Relaxed surfaces of ZnBe3Te4 (I-42m)

Miller indices refer to the conventional cell with roughly a = 5.8 Å, c = 11.5 Å. A slab's termination, or an adsorbate's site, needn't be the most stable one. Unless it was free, the lattice is the bulk crystal's, which may come from another functional.

A (102) slab (15 Be, 20 Te and 5 Zn atoms), relaxed in r2SCAN+rVV10:
40
Lattice="5.7525 0 0 0 16.2488 0 0 0 22.5676" pbc="T T F"
Te 1.607 8.138 6.95
Te 1.302 4.198 7.06
Te 1.379 16.084 7.064
Te 1.425 12.134 7.181
Zn 2.545 2.037 7.642
Be 2.569 6.105 7.705
Be 2.588 10.148 7.724
Be 2.57 14.14 7.747
Be 0.11 4.046 9.2
Zn 0.164 8.114 9.151
Be 0.086 12.157 9.237
Te 4.48 14.197 9.164
Be 0.117 16.218 9.162
Te 4.504 2 9.299
Te 4.363 5.998 9.271
Te 4.349 10.215 9.296
Te 1.439 0.069 11.248
Be 2.976 2.011 11.236
Te 1.596 4.05 11.193
Be 2.982 6.066 11.284
Be 2.976 10.121 11.332
Te 1.439 12.063 11.32
Zn 2.953 14.19 11.284
Te 1.596 8.082 11.375
Te 4.349 1.918 13.272
Te 4.363 6.134 13.297
Te 4.504 10.132 13.268
Be 0.086 16.224 13.33
Zn 0.164 4.018 13.416
Be 0.11 8.086 13.368
Be 0.117 12.163 13.406
Te 4.48 14.184 13.404
Be 2.588 1.984 14.844
Be 2.57 14.241 14.821
Be 2.569 6.027 14.863
Zn 2.545 10.095 14.925
Te 1.425 -0.002 15.386
Te 1.302 7.934 15.507
Te 1.379 12.297 15.503
Te 1.607 3.994 15.618
